Relaxed structures: R-3m LaCuO2(01-12) on Pa-3 PtAs2(100)

3 cells of LaCuO2(01-12) on 2 of PtAs2(100), with [01-1-1] along [010]; the film is strained by +4.3% and −1.0% in the plane and −1.2% along its normal. The learned potential PET-MAD placed the film on the substrate, for up to three pairs of terminations. DFT then relaxed up to 6 Å on each side of the interface, with the rest of the substrate held and the rest of the film rigid, and the same atoms of each slab alone.

The interface (64 As, 18 Cu, 18 La, 36 O and 32 Pt atoms), relaxed in r2SCAN+rVV10:
168
Lattice="5.9958 0 0 0 11.9915 0 0 0 53.76" pbc="T T F"
As 5.226 0.824 6.84
As 3.763 3.82 6.838
As 5.226 6.82 6.84
As 3.763 9.816 6.838
Pt 3.057 0.02 7.62
Pt 5.935 3.022 7.619
Pt 3.057 6.016 7.62
Pt 5.935 9.018 7.619
As 2.292 2.333 8.076
As 0.704 5.333 8.075
As 2.292 8.329 8.076
As 0.704 11.329 8.075
As 5.29 2.29 9.83
As 3.699 5.289 9.835
As 5.29 8.286 9.83
As 3.699 11.285 9.835
Pt 2.99 2.991 10.481
Pt 0.005 5.99 10.481
Pt 2.99 8.987 10.481
Pt 0.005 11.985 10.481
As 2.287 0.707 11.171
As 0.707 3.704 11.169
As 2.287 6.702 11.171
As 0.707 9.699 11.169
As 5.299 0.697 12.781
As 3.695 3.695 12.781
As 5.299 6.693 12.781
As 3.695 9.691 12.781
Pt 2.998 0 13.478
Pt 0 2.998 13.478
Pt 2.998 5.996 13.478
Pt 0 8.994 13.478
As 2.301 2.301 14.175
As 0.697 5.299 14.175
As 2.301 8.296 14.175
As 0.697 11.294 14.175
As 5.299 2.301 15.779
As 3.695 5.299 15.779
As 5.299 8.296 15.779
As 3.695 11.294 15.779
Pt 0 0 16.476
Pt 2.998 2.998 16.476
Pt 0 5.996 16.476
Pt 2.998 8.994 16.476
As 2.301 0.697 17.173
As 0.697 3.695 17.173
As 2.301 6.693 17.173
As 0.697 9.691 17.173
As 5.299 0.697 18.777
As 3.695 3.695 18.777
As 5.299 6.693 18.777
As 3.695 9.691 18.777
Pt 2.998 0 19.474
Pt 0 2.998 19.474
Pt 2.998 5.996 19.474
Pt 0 8.994 19.474
As 2.301 2.301 20.171
As 0.697 5.299 20.171
As 2.301 8.296 20.171
As 0.697 11.294 20.171
As 5.299 2.301 21.774
As 3.695 5.299 21.774
As 5.299 8.296 21.774
As 3.695 11.294 21.774
Pt 0 0 22.472
Pt 2.998 2.998 22.472
Pt 0 5.996 22.472
Pt 2.998 8.994 22.472
As 2.301 0.697 23.169
As 0.697 3.695 23.169
As 2.301 6.693 23.169
As 0.697 9.691 23.169
As 5.275 0.711 24.771
As 3.699 3.717 24.777
As 5.314 6.709 24.765
As 3.676 9.688 24.776
Pt 3.013 6.014 25.445
Pt 0.007 3.008 25.456
Pt 5.986 9.008 25.48
Pt 2.992 11.986 25.467
As 2.296 2.288 26.123
As 0.745 5.308 26.097
As 2.291 8.283 26.155
As 0.675 11.316 26.165
As 5.282 2.352 27.823
As 5.254 8.333 27.812
As 3.708 11.337 27.828
As 3.699 5.409 27.902
Pt 3 3.083 28.395
Pt 0.027 6.118 28.388
Pt 0.048 0.049 28.468
Pt 3.011 9.055 28.474
As 0.785 3.929 28.957
As 0.785 9.739 29.007
As 2.319 0.852 29.113
As 2.246 6.814 29.307
O 0.285 9.143 30.698
O 5.795 0.472 30.803
O 0.383 3.871 30.761
La 4.558 2.398 31.338
La 4.788 6.577 31.279
La 4.426 10.611 31.291
Cu 2.004 4.373 31.445
Cu 1.923 8.603 31.392
Cu 1.518 0.501 31.509
O 3.686 4.628 32.035
O 3.6 8.431 32.094
O 3.218 0.516 32.216
O 5.153 6.535 33.633
O 5.018 10.552 33.641
O 5.037 2.488 33.672
Cu 0.736 2.524 34.319
Cu 0.825 6.525 34.3
Cu 0.713 10.527 34.301
La 3.814 4.532 34.426
La 3.803 8.529 34.437
La 3.733 0.518 34.473
O 2.391 2.572 35.041
O 2.471 6.515 35.027
O 2.366 10.486 35.044
O 3.801 0.52 36.847
O 3.801 4.517 36.847
O 3.801 8.514 36.847
Cu 5.488 0.538 37.477
La 2.493 2.535 37.48
Cu 5.488 4.535 37.477
La 2.493 6.532 37.48
Cu 5.488 8.532 37.477
La 2.493 10.529 37.48
O 1.177 0.552 38.112
O 1.177 4.549 38.112
O 1.177 8.546 38.112
O 2.6 2.518 39.897
O 2.6 6.516 39.897
O 2.6 10.513 39.897
La 1.292 0.536 40.53
Cu 4.287 2.536 40.527
La 1.292 4.534 40.53
Cu 4.287 6.533 40.527
La 1.292 8.531 40.53
Cu 4.287 10.531 40.527
O 5.971 2.55 41.162
O 5.971 6.548 41.162
O 5.971 10.545 41.162
O 1.357 0.544 42.938
O 1.357 4.541 42.938
O 1.357 8.538 42.938
Cu 3.037 0.54 43.573
La 0.068 2.542 43.581
Cu 3.037 4.537 43.573
La 0.068 6.539 43.581
Cu 3.037 8.534 43.573
La 0.068 10.536 43.581
O 4.719 0.542 44.219
O 4.719 4.539 44.219
O 4.719 8.536 44.219
O 0.149 2.541 45.955
O 0.149 6.538 45.955
O 0.149 10.535 45.955
Cu 1.878 2.538 46.438
Cu 1.878 6.535 46.438
Cu 1.878 10.532 46.438
La 4.713 0.543 46.54
La 4.713 4.54 46.54
La 4.713 8.537 46.54
O 3.572 2.546 46.989
O 3.572 6.543 46.989
O 3.572 10.54 46.989

The strained slab of R-3m LaCuO2(01-12) alone (18 Cu, 18 La and 36 O atoms), relaxed in r2SCAN+rVV10:
72
Lattice="5.9958 0 0 0 11.9915 0 0 0 30.24" pbc="T T F"
O 0.115 0.52 7.094
O 0.114 4.517 7.093
O 0.114 8.514 7.094
La 4.969 2.519 7.58
La 4.968 6.516 7.58
La 4.969 10.513 7.58
Cu 1.804 0.521 7.651
Cu 1.803 4.518 7.651
Cu 1.803 8.515 7.651
O 3.524 0.521 8.142
O 3.523 4.518 8.142
O 3.523 8.516 8.142
O 4.969 2.519 9.9
O 4.968 6.516 9.9
O 4.969 10.514 9.9
La 3.614 0.521 10.536
Cu 0.652 2.52 10.536
La 3.613 4.518 10.536
Cu 0.651 6.517 10.536
La 3.614 8.515 10.536
Cu 0.652 10.514 10.536
O 2.321 2.52 11.177
O 2.321 6.517 11.177
O 2.322 10.514 11.177
O 3.717 0.513 12.963
O 3.717 4.51 12.963
O 3.717 8.507 12.963
Cu 5.404 0.531 13.594
La 2.409 2.528 13.596
Cu 5.404 4.528 13.594
La 2.409 6.525 13.596
Cu 5.404 8.525 13.594
La 2.409 10.522 13.596
O 1.093 0.545 14.229
O 1.093 4.542 14.229
O 1.093 8.539 14.229
O 2.516 2.511 16.014
O 2.516 6.509 16.014
O 2.516 10.506 16.014
La 1.208 0.529 16.647
Cu 4.203 2.529 16.644
La 1.208 4.526 16.647
Cu 4.203 6.526 16.644
La 1.208 8.524 16.647
Cu 4.203 10.524 16.644
O 5.887 2.543 17.279
O 5.887 6.54 17.279
O 5.887 10.537 17.279
O 1.273 0.537 19.055
O 1.273 4.534 19.055
O 1.273 8.531 19.055
Cu 2.953 0.533 19.69
La 5.98 2.535 19.698
Cu 2.953 4.53 19.69
La 5.98 6.532 19.698
Cu 2.953 8.527 19.69
La 5.98 10.529 19.698
O 4.635 0.535 20.336
O 4.635 4.532 20.336
O 4.635 8.529 20.336
O 0.065 2.533 22.072
O 0.065 6.53 22.072
O 0.065 10.528 22.072
Cu 1.794 2.531 22.555
Cu 1.794 6.528 22.555
Cu 1.794 10.525 22.555
La 4.629 0.536 22.657
La 4.629 4.533 22.657
La 4.629 8.53 22.657
O 3.488 2.539 23.105
O 3.488 6.536 23.105
O 3.488 10.533 23.105
